Relaxed point defects in Sm2SeS2 (Immm)

Each is one defect in a periodic cell, named by the atoms that it adds and removes. Nearby atoms may have rearranged, and its site needn't be the most stable one. Unless it was free, the lattice is the bulk crystal's, which may come from another functional.

One Sm vacancy (S20Se10Sm19, charge -2, atomic moments summing to 0.6 μB), loosely relaxed in r2SCAN+rVV10:
49
Lattice="-4.1227 10.9258 0 -6.1841 -8.1943 -6.4994 -10.3069 -2.7314 6.4994" pbc="T T T"
Sm -6.198 -2.792 -4.387
Sm -10.313 -2.654 -4.394
S -10.317 -5.438 -3.952
S -6.18 -0.009 -3.964
S -6.184 -5.469 -3.939
S -10.313 0.014 -3.935
S -12.363 -8.207 -2.597
S -4.098 -2.715 -2.559
S -12.401 -2.762 -2.55
S -8.253 -2.727 -2.538
S -12.499 2.725 -2.431
S -8.076 2.747 -2.391
Sm -12.359 -5.482 -2.088
Sm -8.196 -5.494 -2.143
Sm -16.49 0 -2.068
Sm -12.319 0.031 -2.131
Sm -4.116 0.019 -2.062
Sm -8.286 0.057 -2.136
Sm -8.296 5.431 -2.137
Se -14.427 -5.452 -0.001
Se -10.303 -5.436 -0.011
Se -18.484 -0.098 -0.024
Se -6.209 -0.059 -0.01
Se -14.408 -0.005 -0.006
Se -10.31 -0.006 0.003
Se -2.121 0.04 -0.025
Se -10.313 5.479 0.008
Se -6.186 5.48 -0.012
Se -2.064 5.453 -0.005
Sm -12.363 -5.432 2.083
Sm -16.582 0.003 2.069
Sm -12.372 -0.007 2.061
Sm -8.242 -0.021 2.055
Sm -4.041 0.007 2.054
Sm -12.375 5.482 2.068
Sm -8.237 5.46 2.058
S -16.482 2.759 2.538
S -8.239 8.187 2.531
S -12.334 -2.715 2.582
S -8.275 -2.73 2.585
S -12.365 2.743 2.557
S -8.254 2.724 2.552
S -14.428 0.013 3.904
S -10.301 -0.01 3.944
S -10.302 5.446 3.922
S -14.424 5.462 3.947
Sm -14.439 2.725 4.421
Sm -10.308 2.716 4.432
Sm -10.308 -2.731 4.578

One interstitial S atom (S21Se10Sm20, charge -2), relaxed in r2SCAN+rVV10:
51
Lattice="-4.1227 10.9258 0 -6.1841 -8.1943 -6.4994 -10.3069 -2.7314 6.4994" pbc="T T T"
Sm -10.3 -2.73 -4.476
Sm -6.206 -2.708 -4.538
Sm -10.279 2.787 -4.355
S -10.244 -5.469 -3.939
S -6.125 -5.404 -3.912
S -10.308 0.029 -3.931
S -6.185 0.034 -3.936
S -4.11 -2.628 -2.923
S -12.353 -2.676 -2.632
S -8.209 -2.714 -2.594
S -12.353 2.744 -2.55
S -12.357 -8.153 -2.525
S -8.241 2.761 -2.509
Sm -12.36 -5.397 -2.165
Sm -8.183 -5.447 -2.073
Sm -4.097 -0.059 -2.058
Sm -8.228 0.036 -2.078
Sm -16.516 0.023 -1.971
Sm -12.318 0.02 -1.978
Sm -8.2 5.692 -1.893
Se -14.406 -5.431 -0.102
Se -10.287 -5.331 -0.062
Se -10.257 -0.034 0.049
Se -6.178 0.084 0.006
Se -2.016 0.114 0.016
Se -5.997 4.756 -0.007
Se -10.426 4.897 -0.004
S -8.051 7.523 -0.014
Se -18.561 0.016 0.067
Se -14.417 -0.001 0.093
Sm -8.208 5.711 1.878
Sm -12.311 -5.451 1.965
Sm -12.337 5.47 2.036
Sm -12.344 0.008 2.116
Sm -4.103 -0.026 2.079
Sm -8.208 0.062 2.107
Sm -16.495 0.037 2.157
S -8.236 2.786 2.5
S -12.313 -2.715 2.571
S -8.218 -2.701 2.582
S -12.38 2.737 2.555
S -16.49 2.774 2.581
S -8.245 8.306 2.908
S -14.428 5.464 3.92
S -10.277 5.523 3.875
S -14.386 -0.035 3.951
S -10.271 0.026 3.977
Sm -10.261 2.804 4.348
Sm -10.283 -2.728 4.44
Sm -14.448 2.714 4.439
Se -12.349 2.85 6.431

One interstitial S atom (S21Se10Sm20, charge -1, atomic moments summing to 0.6 μB), relaxed in r2SCAN+rVV10:
51
Lattice="-4.1227 10.9258 0 -6.1841 -8.1943 -6.4994 -10.3069 -2.7314 6.4994" pbc="T T T"
Sm -10.467 -2.668 -4.582
Sm -6.215 -2.699 -4.413
Sm -10.318 2.813 -4.423
S -6.201 0.051 -3.953
S -10.308 -5.414 -3.893
S -10.319 0.083 -3.93
S -6.115 -5.4 -3.846
S -8.346 -2.68 -2.651
S -12.388 -8.147 -2.561
S -12.382 -2.674 -2.586
S -4.145 -2.67 -2.581
S -12.38 2.798 -2.562
S -8.27 2.757 -2.593
Sm -12.385 -5.408 -2.071
Sm -8.239 -5.382 -2.077
Sm -16.499 0.031 -2.092
Sm -8.264 0.034 -2.094
Sm -4.137 0.05 -2.085
Sm -12.382 0.063 -2.091
Sm -8.121 5.51 -1.916
Se -14.451 -5.39 0.004
Se -10.316 -5.43 0.007
Se -6.201 0.017 -0.006
Se -18.565 0.069 -0.01
Se -14.444 0.065 -0.006
Se -10.321 0.058 -0.01
Se -2.077 0.11 -0.006
Se -6.167 4.066 -0.008
Se -10.315 5.545 0.008
Se -2.084 5.484 0.008
S -6.234 6.781 0.004
Sm -8.12 5.521 1.921
Sm -12.387 -5.4 2.083
Sm -16.511 0.057 2.075
Sm -12.382 0.092 2.074
Sm -8.263 0.069 2.069
Sm -4.139 0.068 2.073
Sm -12.368 5.503 2.085
S -12.378 -2.658 2.548
S -8.262 -2.672 2.553
S -16.501 2.795 2.595
S -12.464 2.802 2.645
S -8.286 2.777 2.597
S -8.266 8.272 2.574
S -14.43 0.032 3.894
S -10.32 0.058 3.937
S -14.434 5.526 3.926
S -10.239 5.511 3.857
Sm -10.321 -2.682 4.419
Sm -10.344 2.807 4.43
Sm -14.577 2.784 4.583

One interstitial Se atom (S20Se11Sm20, charge -2), relaxed in r2SCAN+rVV10:
51
Lattice="-4.1227 10.9258 0 -6.1841 -8.1943 -6.4994 -10.3069 -2.7314 6.4994" pbc="T T T"
Se -8.247 -2.726 -6.485
Sm -10.52 -2.674 -4.639
Sm -6.206 -2.715 -4.405
Sm -10.307 2.813 -4.401
S -10.295 -5.423 -3.874
S -6.184 0.043 -3.942
S -10.297 0.086 -3.895
S -6.078 -5.406 -3.814
S -8.349 -2.682 -2.67
S -12.369 -2.679 -2.566
S -4.13 -2.666 -2.603
S -8.252 2.75 -2.583
S -12.373 -8.154 -2.539
S -12.366 2.796 -2.538
Sm -12.364 -5.407 -2.07
Sm -8.216 -5.373 -2.073
Sm -16.486 0.013 -2.075
Sm -8.242 0.025 -2.078
Sm -4.12 0.04 -2.067
Sm -12.363 0.054 -2.081
Sm -8.036 5.509 -1.838
Se -14.434 -5.383 0.005
Se -10.299 -5.436 0.013
Se -6.179 -0.174 0.01
Se -18.552 0.056 0.011
Se -14.429 0.054 0.008
Se -10.302 0.052 0.011
Se -2.063 0.272 0.008
Se -6.155 3.905 0.001
Se -10.3 5.561 0.015
Se -6.207 7.123 0.015
Sm -8.036 5.516 1.863
Sm -12.37 -5.409 2.09
Sm -16.49 0.055 2.103
Sm -12.373 0.098 2.092
Sm -8.237 0.065 2.083
Sm -4.122 0.063 2.086
Sm -12.339 5.489 2.085
S -12.36 -2.66 2.558
S -8.247 -2.682 2.571
S -16.486 2.789 2.595
S -8.267 2.768 2.611
S -8.257 8.273 2.618
S -12.465 2.797 2.672
S -10.205 5.506 3.844
S -14.413 0.023 3.903
S -10.303 0.054 3.944
S -14.404 5.529 3.908
Sm -10.31 -2.693 4.435
Sm -10.334 2.812 4.435
Sm -14.627 2.779 4.658

One interstitial Se atom (S20Se11Sm20, charge -1, atomic moments summing to 0.6 μB), relaxed in r2SCAN+rVV10:
51
Lattice="-4.1227 10.9258 0 -6.1841 -8.1943 -6.4994 -10.3069 -2.7314 6.4994" pbc="T T T"
Se -8.252 -2.722 -6.488
Sm -10.434 -2.67 -4.553
Sm -6.202 -2.699 -4.412
Sm -10.305 2.805 -4.408
S -10.289 -5.417 -3.886
S -6.187 0.048 -3.938
S -10.296 0.082 -3.9
S -6.105 -5.404 -3.847
S -12.368 -2.682 -2.569
S -8.32 -2.685 -2.633
S -4.136 -2.67 -2.593
S -8.252 2.755 -2.58
S -12.373 -8.152 -2.54
S -12.362 2.788 -2.542
Sm -12.365 -5.413 -2.064
Sm -8.222 -5.39 -2.067
Sm -16.49 0.027 -2.066
Sm -8.244 0.032 -2.072
Sm -4.12 0.044 -2.074
Sm -12.363 0.053 -2.068
Sm -8.115 5.508 -1.927
Se -14.434 -5.393 0.007
Se -10.299 -5.427 0.013
Se -6.179 0.001 0.012
Se -18.553 0.056 0.01
Se -14.428 0.053 0.01
Se -10.301 0.05 0.011
Se -2.063 0.104 0.008
Se -6.162 4.105 0.004
Se -10.295 5.559 0.011
Se -6.203 6.927 0.016
Sm -8.12 5.517 1.95
Sm -12.369 -5.408 2.084
Sm -16.492 0.052 2.088
Sm -12.366 0.079 2.087
Sm -8.244 0.059 2.088
Sm -4.123 0.062 2.094
Sm -12.344 5.497 2.082
S -12.359 -2.668 2.561
S -8.242 -2.681 2.567
S -16.487 2.788 2.591
S -12.439 2.791 2.643
S -8.268 2.771 2.605
S -8.26 8.272 2.61
S -14.412 0.028 3.91
S -14.404 5.529 3.914
S -10.232 5.51 3.876
S -10.306 0.056 3.951
Sm -10.302 -2.685 4.432
Sm -10.327 2.804 4.438
Sm -14.549 2.783 4.571

One interstitial Se atom (S20Se11Sm20, charge -3, atomic moments summing to 0.5 μB), loosely relaxed in r2SCAN+rVV10:
51
Lattice="-4.1227 10.9258 0 -6.1841 -8.1943 -6.4994 -10.3069 -2.7314 6.4994" pbc="T T T"
Sm -10.546 -2.674 -4.687
Sm -6.231 -2.722 -4.417
Sm -10.303 2.824 -4.394
S -10.287 -5.423 -3.867
S -6.187 0.044 -3.945
S -10.294 0.094 -3.905
S -6.079 -5.405 -3.835
S -12.368 -2.68 -2.562
S -8.348 -2.684 -2.649
S -4.139 -2.664 -2.612
S -8.254 2.744 -2.576
S -12.374 -8.155 -2.537
S -12.362 2.791 -2.534
Sm -12.368 -5.389 -2.071
Sm -8.192 -5.367 -2.062
Sm -16.482 0.003 -2.078
Sm -12.361 0.033 -2.098
Sm -8.247 0.013 -2.086
Sm -4.122 0.03 -2.075
Sm -8.011 5.512 -1.79
Se -18.536 -5.451 0.01
Se -14.429 -5.389 0.006
Se -10.304 -5.432 0.013
Se -6.179 -0.168 0.011
Se -10.304 0.047 0.011
Se -18.552 0.06 0.011
Se -14.427 0.054 0.009
Se -2.063 0.272 0.007
Se -6.158 3.904 0.006
Se -10.319 5.556 0.019
Se -6.206 7.128 0.011
Sm -8.01 5.515 1.813
Sm -12.366 -5.433 2.091
Sm -16.492 0.072 2.117
Sm -12.374 0.104 2.098
Sm -8.237 0.077 2.088
Sm -4.12 0.076 2.094
Sm -12.319 5.478 2.079
S -12.358 -2.665 2.556
S -8.244 -2.677 2.57
S -16.488 2.784 2.59
S -12.458 2.792 2.641
S -8.273 2.766 2.61
S -8.261 8.284 2.614
S -14.411 0.017 3.906
S -10.304 0.052 3.947
S -14.399 5.535 3.909
S -10.21 5.509 3.874
Sm -10.309 -2.702 4.431
Sm -10.354 2.823 4.441
Sm -14.653 2.786 4.708

One interstitial Sm atom (S20Se10Sm21, charge +3), loosely relaxed in r2SCAN+rVV10:
51
Lattice="-4.1227 10.9258 0 -6.1841 -8.1943 -6.4994 -10.3069 -2.7314 6.4994" pbc="T T T"
Se -8.235 -2.867 -6.396
Sm -6.207 -2.749 -4.352
Sm -10.265 2.824 -4.404
Sm -10.252 -2.841 -4.297
S -10.457 -0.007 -4.248
S -6.181 -0.029 -3.959
S -10.316 -5.487 -3.806
S -6.188 -5.437 -3.817
S -12.378 -8.241 -2.565
S -12.364 2.704 -2.593
S -8.242 2.653 -2.597
S -12.362 -2.766 -2.494
S -8.244 -2.76 -2.46
S -3.985 -2.774 -2.181
Sm -16.518 -0.014 -2.076
Sm -12.365 -0.017 -2.098
Sm -8.218 -0.039 -2.068
Sm -4.173 0.055 -2.122
Sm -8.282 5.322 -2.012
Sm -12.376 -5.499 -1.931
Sm -8.26 -5.528 -1.931
Se -14.427 0.014 -0.075
Se -10.303 0.028 -0.071
Se -18.548 0.051 -0.028
Se -6.195 0.077 -0.024
Se -2.069 0.13 0.001
Sm -6.188 8.158 0.046
Se -6.175 5.266 0.084
Se -10.309 5.354 0.107
Se -14.427 -5.551 0.151
Se -10.312 -5.536 0.158
Sm -16.48 0.005 2.016
Sm -12.357 -0.016 2.009
Sm -8.253 -0.016 2.043
Sm -4.192 0.071 2.12
Sm -12.37 -5.506 2.185
Sm -8.292 5.322 2.207
Sm -12.344 5.418 2.16
S -8.099 8.17 2.258
S -8.254 -2.772 2.541
S -12.374 -2.753 2.572
S -12.356 2.72 2.648
S -16.495 2.696 2.672
S -8.23 2.668 2.685
S -14.418 -0.03 3.883
S -10.32 0.005 3.894
S -10.297 5.445 4.04
S -14.558 5.434 4.305
Sm -10.263 -2.65 4.374
Sm -14.364 2.611 4.463
Sm -10.297 2.687 4.541

One interstitial Sm atom (S20Se10Sm21, charge +2, atomic moments summing to 0.5 μB), loosely relaxed in r2SCAN+rVV10:
51
Lattice="-4.1227 10.9258 0 -6.1841 -8.1943 -6.4994 -10.3069 -2.7314 6.4994" pbc="T T T"
Se -8.205 -2.887 -6.389
Sm -10.274 2.808 -4.415
Sm -10.273 -2.816 -4.329
Sm -6.181 -2.75 -4.324
S -10.441 -0.005 -4.221
S -6.175 -0.022 -3.945
S -10.321 -5.483 -3.821
S -6.191 -5.439 -3.819
S -12.373 -8.228 -2.577
S -8.241 2.65 -2.601
S -12.377 2.706 -2.605
S -12.37 -2.766 -2.502
S -8.253 -2.766 -2.477
S -3.98 -2.784 -2.197
Sm -16.5 -0.007 -2.087
Sm -12.369 -0.015 -2.107
Sm -8.24 -0.038 -2.092
Sm -4.161 0.025 -2.088
Sm -8.262 -5.526 -1.951
Sm -8.28 5.33 -2.005
Sm -12.372 -5.495 -1.946
Se -14.42 0.025 -0.066
Se -10.311 0.008 -0.066
Se -18.524 0.055 -0.027
Se -6.223 0.099 -0.025
Se -2.048 0.184 -0.005
Se -14.425 -5.53 0.143
Se -10.315 -5.544 0.146
Se -6.195 5.222 0.079
Se -10.334 5.352 0.112
Sm -6.185 8.166 0.051
Sm -16.475 0.007 2.033
Sm -12.362 -0.023 2.028
Sm -8.26 -0.02 2.045
Sm -4.183 0.056 2.079
Sm -12.368 -5.505 2.182
Sm -8.293 5.339 2.187
Sm -12.366 5.413 2.171
S -8.118 8.172 2.276
S -8.241 -2.774 2.536
S -12.365 -2.753 2.589
S -16.481 2.702 2.686
S -12.359 2.71 2.655
S -8.234 2.669 2.674
S -14.414 -0.041 3.901
S -10.316 0.004 3.907
S -10.309 5.448 4.038
S -14.562 5.426 4.301
Sm -10.252 -2.667 4.393
Sm -14.364 2.617 4.499
Sm -10.292 2.693 4.535

S in place of one Sm atom (S21Se10Sm19, charge +1), loosely relaxed in r2SCAN+rVV10:
50
Lattice="-4.1227 10.9258 0 -6.1841 -8.1943 -6.4994 -10.3069 -2.7314 6.4994" pbc="T T T"
Sm -6.174 -2.428 -4.613
Sm -10.287 -2.743 -4.453
S -6.185 -5.798 -3.952
S -6.259 0.125 -3.951
S -10.226 -5.507 -3.911
S -10.282 -0.055 -3.911
S -10.276 3.036 -3.827
S -8.105 -2.793 -2.671
S -4.252 -2.705 -2.662
S -12.302 -8.238 -2.626
S -12.339 -2.819 -2.563
S -11.999 2.731 -2.596
S -8.585 2.782 -2.569
Sm -12.349 -5.55 -2.117
Sm -12.305 -0.151 -2.096
Sm -8.312 -0.108 -2.068
Sm -16.507 -0.017 -2.086
Sm -4.108 0.064 -2.061
Sm -8.278 -5.411 -1.985
Sm -8.231 5.613 -1.98
Se -14.419 -5.488 -0.057
Se -10.303 -5.572 0.002
Se -10.303 -0.068 0.012
Se -18.509 0.037 -0.023
Se -6.215 0.047 -0.023
Se -2.116 0.018 -0.027
Se -14.395 0.132 -0.034
Se -6.198 5.347 -0.01
Se -10.315 5.508 0.023
Sm -4.085 -0.03 1.947
Sm -16.521 0.096 1.911
Sm -12.389 -5.43 2.06
Sm -12.382 -0.017 2.081
Sm -8.244 -0.043 2.09
Sm -8.243 5.445 2.102
Sm -12.385 5.47 2.129
S -12.39 2.728 2.533
S -8.228 2.709 2.524
S -12.373 -2.732 2.573
S -8.277 -2.747 2.576
S -16.58 2.761 2.598
S -8.177 8.192 2.571
S -14.508 0.022 3.878
S -10.316 -0.024 3.933
S -10.292 5.432 3.941
S -14.476 5.455 3.94
Sm -14.443 2.73 4.394
Sm -10.307 2.686 4.351
Sm -10.311 -2.741 4.549
Se -12.372 2.683 6.449

S in place of one Sm atom (S21Se10Sm19, charge -1), loosely relaxed in r2SCAN+rVV10:
50
Lattice="-4.1227 10.9258 0 -6.1841 -8.1943 -6.4994 -10.3069 -2.7314 6.4994" pbc="T T T"
Sm -10.356 -2.841 -4.488
Sm -6.196 -2.724 -4.397
S -11.283 1.936 -4.239
S -10.256 -5.513 -3.93
S -6.239 -5.389 -3.921
S -6.244 0.04 -3.943
S -10.294 0.067 -3.83
S -12.241 -8.253 -2.632
S -12.353 -2.832 -2.558
S -4.101 -2.677 -2.558
S -8.358 -2.621 -2.593
S -12.19 2.645 -2.441
S -8.149 2.777 -2.392
Sm -8.319 5.457 -2.151
Sm -12.333 -5.568 -2.062
Sm -8.175 -5.321 -2.102
Sm -4.116 0.063 -2.14
Sm -12.404 -0.165 -1.959
Sm -16.513 -0.031 -2.031
Sm -8.164 0.159 -1.97
Se -2.172 0.561 -0.152
Se -10.27 -5.554 -0.007
Se -14.416 -5.437 -0.001
Se -18.507 -0.069 -0.031
Se -6.118 -0.055 0.041
Se -14.418 0.005 0.038
Se -10.294 -0.016 0.039
Se -10.313 5.536 0.022
Se -6.197 5.538 -0.021
Se -2.082 5.49 -0.004
Sm -3.924 -0.123 1.971
Sm -12.368 -5.407 2.086
Sm -16.647 0.045 2.089
Sm -12.367 0.02 2.109
Sm -8.191 -0.037 2.094
Sm -8.241 5.414 2.053
Sm -12.371 5.481 2.097
S -16.509 2.792 2.541
S -12.316 -2.693 2.553
S -8.256 -2.732 2.582
S -8.219 2.697 2.574
S -12.352 2.757 2.567
S -8.187 8.121 2.598
S -10.263 0.008 3.936
S -14.464 0.053 3.882
S -10.279 5.43 3.927
S -14.435 5.488 3.961
Sm -10.294 2.716 4.443
Sm -14.447 2.75 4.395
Sm -10.287 -2.699 4.568

S in place of one Sm atom (S21Se10Sm19, charge -3), loosely relaxed in r2SCAN+rVV10:
50
Lattice="-4.1227 10.9258 0 -6.1841 -8.1943 -6.4994 -10.3069 -2.7314 6.4994" pbc="T T T"
Se -8.285 -2.643 -6.469
Sm -6.235 -2.775 -4.333
Sm -10.358 -2.641 -4.343
S -10.358 -5.433 -3.936
S -6.232 -5.439 -3.92
S -10.375 0.004 -3.892
S -6.21 -0.017 -3.878
S -12.408 -8.191 -2.57
S -12.454 -2.758 -2.512
S -8.298 -2.734 -2.49
S -4.134 -2.719 -2.513
S -8.16 2.74 -2.421
S -12.607 2.723 -2.334
Sm -12.389 -5.483 -2.064
Sm -8.239 -5.531 -2.128
Sm -12.38 0.065 -2.089
Sm -8.336 0.065 -2.103
Sm -8.343 5.399 -2.124
Sm -16.571 -0.011 -1.963
Sm -4.144 0.016 -1.994
S -18.407 1.04 -0.072
Se -14.47 -5.472 0.022
Se -10.356 -5.378 0.031
Se -18.478 -1.203 -0.042
Se -14.466 -0.137 0.045
Se -6.248 -0.063 0.042
Se -2.152 0.075 0.034
Se -10.353 5.48 0.032
Se -6.221 5.487 0.013
Se -10.363 -0.021 0.051
Sm -12.414 -5.417 2.118
Sm -16.697 0.001 2.061
Sm -12.434 -0.025 2.099
Sm -8.278 -0.034 2.092
Sm -4.064 -0.002 2.123
Sm -12.42 5.477 2.089
Sm -8.266 5.468 2.08
S -12.415 2.731 2.583
S -8.289 2.714 2.575
S -16.514 2.777 2.581
S -8.324 8.18 2.599
S -12.319 -2.713 2.694
S -8.331 -2.744 2.668
S -14.523 0.009 3.905
S -10.323 5.418 3.901
S -10.362 -0.002 3.969
S -14.48 5.45 3.954
Sm -14.489 2.719 4.451
Sm -10.347 2.715 4.45
Sm -10.302 -2.726 4.722

S in place of one Sm atom (S21Se10Sm19, charge -2, atomic moments summing to 0.6 μB), loosely relaxed in r2SCAN+rVV10:
50
Lattice="-4.1227 10.9258 0 -6.1841 -8.1943 -6.4994 -10.3069 -2.7314 6.4994" pbc="T T T"
Se -8.285 -2.608 -6.477
Sm -10.347 -2.67 -4.368
Sm -6.229 -2.774 -4.343
S -6.219 -5.455 -3.929
S -10.366 -5.446 -3.935
S -10.339 0.008 -3.915
S -6.19 -0.023 -3.882
S -12.424 -8.188 -2.54
S -12.437 -2.72 -2.534
S -8.294 -2.735 -2.512
S -4.14 -2.731 -2.515
S -8.16 2.731 -2.439
S -12.597 2.733 -2.335
Sm -8.245 -5.524 -2.13
Sm -12.39 -5.449 -2.062
Sm -12.364 0.086 -2.103
Sm -8.297 0.059 -2.095
Sm -8.333 5.395 -2.118
Sm -16.493 0.015 -2.046
Sm -4.148 0.004 -1.987
Se -14.467 -5.495 0.021
Se -10.358 -5.374 0.025
Se -14.488 -0.112 0.028
Se -10.36 -0.047 0.033
Se -2.135 0.057 0.043
S -18.481 0.965 -0.024
Se -10.356 5.487 0.029
Se -6.228 5.49 0.027
Se -18.577 -1.23 0.068
Se -6.236 -0.05 0.061
Sm -12.415 -5.439 2.119
Sm -16.637 -0.012 2.115
Sm -12.435 -0.022 2.095
Sm -8.284 -0.026 2.088
Sm -4.056 0.006 2.131
Sm -12.432 5.476 2.08
Sm -8.275 5.46 2.078
S -12.419 2.732 2.587
S -8.298 2.723 2.585
S -16.513 2.75 2.572
S -8.305 8.183 2.568
S -12.35 -2.725 2.674
S -8.316 -2.74 2.69
S -14.498 0.012 3.933
S -10.351 5.457 3.949
S -10.368 0.007 3.96
S -14.48 5.465 3.953
Sm -14.497 2.734 4.453
Sm -10.352 2.718 4.455
Sm -10.357 -2.719 4.664

Se in place of one Sm atom (S20Se11Sm19, charge +1), loosely relaxed in r2SCAN+rVV10:
50
Lattice="-4.1227 10.9258 0 -6.1841 -8.1943 -6.4994 -10.3069 -2.7314 6.4994" pbc="T T T"
Sm -10.31 -2.727 -4.505
Sm -6.178 -2.72 -4.508
Se -10.297 2.732 -4.205
S -6.193 -5.627 -3.991
S -10.273 -5.443 -3.954
S -10.307 0.154 -3.964
S -6.189 -0.013 -3.923
S -12.103 2.733 -2.671
S -8.523 2.721 -2.663
S -12.321 -8.186 -2.574
S -4.169 -2.751 -2.604
S -12.314 -2.716 -2.599
S -8.242 -2.741 -2.636
Sm -12.352 -5.464 -2.094
Sm -8.235 -5.418 -2.063
Sm -8.252 -0.061 -2.06
Sm -8.266 5.513 -2.072
Sm -16.517 0.014 -2.036
Sm -12.358 -0.047 -2.045
Sm -4.102 -0.006 -2.047
Se -10.287 -5.546 -0.022
Se -14.418 -5.436 -0.028
Se -10.298 -0.061 0.013
Se -14.42 0.066 0.01
Se -6.198 0.096 -0.005
Se -6.207 5.381 -0.033
Se -10.311 5.517 0.002
Se -2.034 -0.088 0.063
Se -18.602 -0.009 0.082
Sm -16.514 -0.014 2.018
Sm -4.098 0.013 2.018
Sm -12.363 -5.47 2.058
Sm -12.367 -0.017 2.105
Sm -8.243 -0.002 2.106
Sm -12.374 5.475 2.094
Sm -8.252 5.491 2.078
S -12.368 2.73 2.539
S -8.23 2.751 2.546
S -12.366 -2.744 2.592
S -8.257 -2.723 2.605
S -16.533 2.71 2.563
S -8.244 8.228 2.615
S -14.476 -0.023 3.928
S -14.445 5.446 3.932
S -10.299 5.472 3.939
S -10.306 -0.007 3.956
Sm -14.437 2.716 4.384
Sm -10.301 2.734 4.391
Sm -10.313 -2.746 4.499
Se -12.373 2.748 6.465

Se in place of one Sm atom (S20Se11Sm19, charge -1), relaxed in r2SCAN+rVV10:
50
Lattice="-4.1227 10.9258 0 -6.1841 -8.1943 -6.4994 -10.3069 -2.7314 6.4994" pbc="T T T"
Se -8.235 -2.747 -6.487
Se -10.334 2.021 -5.556
Sm -10.312 -2.756 -4.419
Sm -6.192 -2.814 -4.359
S -10.304 -0.032 -3.966
S -10.343 -5.467 -3.925
S -6.188 -5.456 -3.915
S -6.165 -0.017 -3.934
S -12.377 -2.728 -2.552
S -12.39 -8.215 -2.527
S -8.284 -2.727 -2.541
S -4.076 -2.747 -2.515
S -12.489 2.709 -2.437
S -8.113 2.697 -2.42
Sm -8.196 -5.522 -2.124
Sm -4.14 -0.053 -2.07
Sm -16.473 -0.033 -2.078
Sm -8.244 0.042 -2.064
Sm -12.364 0.068 -2.068
Sm -8.3 5.369 -2.129
Sm -12.365 -5.449 -2.047
Se -14.435 -5.467 0.016
Se -10.311 -5.423 0.011
Se -14.466 -0.082 0.017
Se -10.306 -0.052 0.011
Se -6.143 -0.053 0.024
Se -10.303 5.457 0.018
Se -6.189 5.518 0.005
Se -18.596 0.503 0.052
Se -2.022 0.547 0.058
Sm -12.365 5.436 2.049
Sm -12.372 -5.484 2.076
Sm -12.381 -0.02 2.07
Sm -8.232 -0.019 2.068
Sm -8.234 5.445 2.073
Sm -16.541 -0.011 2.182
Sm -4.079 0.012 2.183
S -8.244 -2.754 2.578
S -12.365 -2.746 2.58
S -16.46 2.729 2.571
S -12.367 2.714 2.573
S -8.244 2.716 2.572
S -8.263 8.188 2.56
S -10.299 -0.033 3.908
S -14.414 5.429 3.937
S -14.406 -0.031 3.965
S -10.314 5.435 3.954
Sm -10.305 -2.793 4.431
Sm -10.304 2.692 4.445
Sm -14.43 2.701 4.453

Se in place of one Sm atom (S20Se11Sm19, charge -3), loosely relaxed in r2SCAN+rVV10:
50
Lattice="-4.1227 10.9258 0 -6.1841 -8.1943 -6.4994 -10.3069 -2.7314 6.4994" pbc="T T T"
Se -8.215 -2.855 -6.479
Sm -6.158 -2.81 -4.347
Sm -10.27 -2.654 -4.336
S -6.142 -5.467 -3.902
S -10.302 -5.432 -3.886
S -10.252 -0.006 -3.893
S -6.107 -0.031 -3.897
S -12.294 -8.214 -2.579
S -4.071 -2.762 -2.568
S -12.368 -2.766 -2.502
S -8.2 -2.753 -2.491
S -12.461 2.714 -2.415
S -7.998 2.723 -2.317
Sm -8.153 -5.542 -2.113
Sm -8.227 0.047 -2.106
Sm -12.277 0.058 -2.099
Sm -8.255 5.381 -2.117
Sm -12.319 -5.491 -2.043
Sm -16.474 0 -1.996
Sm -4.035 -0.015 -1.973
Se -2.151 1.201 -0.05
Se -14.392 -5.457 0.028
Se -10.266 -5.414 0.034
Se -2.104 -1.179 -0.018
Se -18.461 -0.063 0.024
Se -14.37 -0.065 0.034
Se -6.14 -0.094 0.045
Se -10.259 -0.033 0.044
Se -10.265 5.469 0.043
Se -6.142 5.594 0.026
Sm -12.326 -5.444 2.115
Sm -16.562 -0.03 2.123
Sm -12.341 -0.024 2.086
Sm -8.175 -0.04 2.079
Sm -3.937 -0.001 2.079
Sm -12.329 5.481 2.097
Sm -8.194 5.465 2.101
S -16.444 2.747 2.556
S -12.32 2.734 2.58
S -8.202 2.712 2.579
S -8.228 8.161 2.608
S -12.278 -2.727 2.651
S -8.273 -2.74 2.659
S -14.402 0.015 3.906
S -10.235 0.001 3.942
S -14.362 5.44 3.957
S -10.267 5.439 3.961
Sm -14.407 2.708 4.439
Sm -10.262 2.707 4.454
Sm -10.289 -2.726 4.682

Se in place of one Sm atom (S20Se11Sm19, charge -2, atomic moments summing to 0.6 μB), relaxed in r2SCAN+rVV10:
50
Lattice="-4.1227 10.9258 0 -6.1841 -8.1943 -6.4994 -10.3069 -2.7314 6.4994" pbc="T T T"
Se -8.208 -2.89 -6.479
Sm -6.164 -2.813 -4.361
Sm -10.279 -2.681 -4.357
S -6.144 -5.477 -3.921
S -10.309 -5.449 -3.906
S -10.287 -0.011 -3.915
S -6.133 -0.032 -3.947
S -12.318 -8.201 -2.556
S -12.357 -2.734 -2.514
S -8.212 -2.733 -2.514
S -4.063 -2.746 -2.521
S -12.467 2.734 -2.442
S -7.979 2.72 -2.306
Sm -8.174 -5.526 -2.114
Sm -4.145 -0.013 -2.078
Sm -12.312 0.077 -2.093
Sm -8.254 0.056 -2.123
Sm -8.249 5.365 -2.112
Sm -12.319 -5.464 -2.048
Sm -16.458 -0.004 -1.991
Se -14.388 -5.457 0.039
Se -10.271 -5.411 0.035
Se -6.122 -0.107 0.022
Se -18.467 -0.023 0.029
Se -10.261 -0.043 0.023
Se -2.05 1.157 0.029
Se -10.266 5.472 0.025
Se -6.151 5.636 0.028
Se -2.012 -1.161 0.081
Se -14.378 -0.054 0.058
Sm -12.313 -5.458 2.114
Sm -16.558 -0.016 2.126
Sm -12.328 -0.034 2.083
Sm -8.18 -0.034 2.076
Sm -4.007 -0.007 2.13
Sm -12.321 5.459 2.089
Sm -8.204 5.464 2.107
S -8.243 -2.749 2.647
S -16.432 2.736 2.567
S -12.328 2.714 2.589
S -8.202 2.714 2.576
S -8.243 8.164 2.603
S -12.296 -2.744 2.68
S -10.228 -0.004 3.935
S -14.372 -0.009 3.962
S -14.353 5.444 3.96
S -10.273 5.438 3.97
Sm -10.257 2.709 4.448
Sm -14.406 2.722 4.453
Sm -10.228 -2.734 4.621
